Relaxed crystal structures

Ba7CuRu16O48 (Cm), relaxed in r2SCAN:
{"group": "Cm", "cell": {"a": 10.465, "b": 18.18, "c": 11.279, "beta": 90.04}, "sites": [["Ba", "2a", 0, 0, 0], ["Ba", "2a", 0.008, 0, 0.5071], ["Ba", "2a", 0.5022, 0, 0.5099], ["Ba", "4b", 0.2552, 0.2487, 0.5071], ["Ba", "4b", 0.2559, 0.25, 0.9997], ["Cu", "2a", 0.512, 0, 0.1306], ["Ru", "4b", 0.0041, 0.3305, 0.2545], ["Ru", "4b", 0.0054, 0.1644, 0.2508], ["Ru", "4b", 0.0049, 0.1676, 0.7511], ["Ru", "4b", 0.0046, 0.3347, 0.7545], ["Ru", "4b", 0.2537, 0.417, 0.2533], ["Ru", "4b", 0.2551, 0.0832, 0.755], ["Ru", "4b", 0.2551, 0.4172, 0.7541], ["Ru", "4b", 0.2582, 0.0839, 0.2554], ["O", "2a", 0.1924, 0, 0.8447], ["O", "2a", 0.2017, 0, 0.3471], ["O", "2a", 0.3089, 0, 0.6586], ["O", "2a", 0.3332, 0, 0.1647], ["O", "2a", 0.6925, 0, 0.3463], ["O", "2a", 0.7013, 0, 0.8454], ["O", "2a", 0.8099, 0, 0.1599], ["O", "2a", 0.8126, 0, 0.6582], ["O", "4b", 0.0604, 0.2509, 0.6573], ["O", "4b", 0.0617, 0.2484, 0.1583], ["O", "4b", 0.0913, 0.4072, 0.16], ["O", "4b", 0.1018, 0.0979, 0.6574], ["O", "4b", 0.1018, 0.404, 0.6589], ["O", "4b", 0.105, 0.0942, 0.1592], ["O", "4b", 0.1571, 0.1514, 0.3478], ["O", "4b", 0.1587, 0.1548, 0.846], ["O", "4b", 0.1607, 0.344, 0.3433], ["O", "4b", 0.1607, 0.345, 0.8443], ["O", "4b", 0.3486, 0.1574, 0.165], ["O", "4b", 0.351, 0.3486, 0.157], ["O", "4b", 0.3519, 0.1521, 0.658], ["O", "4b", 0.3516, 0.3466, 0.6575], ["O", "4b", 0.4076, 0.0966, 0.8449], ["O", "4b", 0.4075, 0.4055, 0.3447], ["O", "4b", 0.4102, 0.0989, 0.3506], ["O", "4b", 0.41, 0.403, 0.8462], ["O", "4b", 0.4471, 0.2495, 0.8461], ["O", "4b", 0.4495, 0.253, 0.347]]}

Ba7MgRu16O48 (P31m), relaxed in r2SCAN:
{"group": "P31m", "cell": {"a": 10.483, "c": 11.203}, "sites": [["Ba", "1a", 0, 0, 0], ["Ba", "3c", 0.4983, 0, 0.4888], ["Ba", "3c", 0.4996, 0, 0.9977], ["Mg", "1a", 0, 0, 0.5832], ["Ru", "2b", "1/3", "2/3", 0.242], ["Ru", "2b", "1/3", "2/3", 0.739], ["Ru", "6d", 0.1656, 0.3318, 0.2458], ["Ru", "6d", 0.1656, 0.3332, 0.7419], ["O", "3c", 0.1919, 0, 0.339], ["O", "3c", 0.193, 0, 0.8375], ["O", "3c", 0.3061, 0, 0.1495], ["O", "3c", 0.3092, 0, 0.6491], ["O", "3c", 0.6897, 0, 0.3368], ["O", "3c", 0.6911, 0, 0.8323], ["O", "3c", 0.8071, 0, 0.1493], ["O", "3c", 0.8231, 0, 0.6473], ["O", "6d", 0.1933, 0.5001, 0.8344], ["O", "6d", 0.1927, 0.5006, 0.3378], ["O", "6d", 0.1935, 0.6942, 0.1481], ["O", "6d", 0.1931, 0.695, 0.6458]]}

Ba7PbRu16O48 (P-31m), relaxed in r2SCAN:
{"group": "P-31m", "cell": {"a": 10.493, "c": 11.16}, "sites": [["Ba", "1a", 0, 0, 0], ["Ba", "3f", 0.5, 0, 0], ["Ba", "3g", 0.5, 0, 0.5], ["Pb", "1b", 0, 0, 0.5], ["Ru", "4h", "1/3", "2/3", 0.2513], ["Ru", "12l", 0.1661, 0.3325, 0.2529], ["O", "6k", 0.189, 0, 0.6506], ["O", "6k", 0.1917, 0, 0.1577], ["O", "6k", 0.3072, 0, 0.8413], ["O", "6k", 0.3085, 0, 0.3456], ["O", "12l", 0.193, 0.4991, 0.1569], ["O", "12l", 0.1933, 0.5, 0.6536]]}

RbBa7Ru16O48 (P-31m), relaxed in r2SCAN:
{"group": "P-31m", "cell": {"a": 10.49, "c": 11.338}, "sites": [["Rb", "1a", 0, 0, 0], ["Ba", "1b", 0, 0, 0.5], ["Ba", "3f", 0.5, 0, 0], ["Ba", "3g", 0.5, 0, 0.5], ["Ru", "4h", "1/3", "2/3", 0.2519], ["Ru", "12l", 0.1664, 0.3333, 0.2512], ["O", "6k", 0.1933, 0, 0.6552], ["O", "6k", 0.1962, 0, 0.1604], ["O", "6k", 0.3066, 0, 0.346], ["O", "6k", 0.3091, 0, 0.8405], ["O", "12l", 0.1923, 0.5004, 0.1582], ["O", "12l", 0.1936, 0.5004, 0.6546]]}

Ba7SrRu16O48 (P-31m), relaxed in r2SCAN:
{"group": "P-31m", "cell": {"a": 10.489, "c": 11.179}, "sites": [["Ba", "1a", 0, 0, 0], ["Ba", "3f", 0.5, 0, 0], ["Ba", "3g", 0.5, 0, 0.5], ["Sr", "1b", 0, 0, 0.5], ["Ru", "4h", "1/3", "2/3", 0.2515], ["Ru", "12l", 0.1661, 0.3324, 0.2524], ["O", "6k", 0.1882, 0, 0.6523], ["O", "6k", 0.1924, 0, 0.1568], ["O", "6k", 0.3076, 0, 0.346], ["O", "6k", 0.3075, 0, 0.8417], ["O", "12l", 0.1926, 0.4994, 0.1573], ["O", "12l", 0.193, 0.4997, 0.6537]]}
